Computed properties of Rb2NaRhI2Br4 (C2/m)

This crystal was modelled from Rb2NaRhBr6 (P-3m1; itself a constructed crystal) by replacing 33.3% of the Br by I in an ordered pattern.

Method
The geometry is from r2SCAN (our DFT code, 500 eV cutoff) under symmetry constraints. Single-point runs followed with the hybrid HSE06 (VASP). Values from PBEsol (VASP) follow a separate relaxation.

Computing times, on virtual CPUs of a shared AMD EPYC server
Method | k-points | One run
r2SCAN (our DFT code) | 4×4×4 | 68 s on 1 CPU
PBEsol (VASP) | 4×4×4 | not given
TASK (VASP) | 4×4×4 | not given
DD-r2SCANH (VASP) | 2×2×2 | not given
HSE06 (VASP) | 2×2×2 | not given
One run is the wall time to compute the 10-atom cell from scratch, at fixed geometry with those k-points, plus any analysis of its bands, orbitals and charges, which differs between methods. One run of DD-r2SCANH (VASP) leaves out the run for its permittivity.

The cell's proportions changed by 23% as it relaxed. Spin-orbit coupling is left out of the properties listed below, though the crystal holds I. The formation energy's elemental references include the Br2 molecule and the I2 molecule.

Structure
{"space_group": "C2/m (No. 12)", "abc_angstrom": [13.136, 7.673, 7.182], "angles": [90, 101.61, 90], "sites": [["Na", "2a", 0, 0, 0], ["Br", "8j", 0.0714, 0.2324, 0.3144], ["I", "4i", 0.1798, 0, 0.7638], ["Rb", "4i", 0.3184, 0, 0.3112], ["Rh", "2c", 0, 0, 0.5]]}

Stability
At 0 K, r2SCAN finds no imaginary vibration at the zone centre.

Properties
Method | Band gap (eV) | Formation energy (eV/atom) | Volume per atom (Å³) | Mean static permittivity
r2SCAN | 1.72 | −1.426 | 35.45 | 7.2
HSE06 | 2.63 | n/a | n/a | n/a
PBEsol | 1.39 | −1.263 | 34.06 | 7.9

In r2SCAN the gap is nearly direct; the valence edge is mainly Rh d and I p; the conduction edge is mainly Rh d and I p. The hybrid DD-r2SCANH in the program VASP disagrees on the band gap, giving 3.73 eV. LDA in our DFT code disagrees on the volume per atom, giving 31.16 Å³.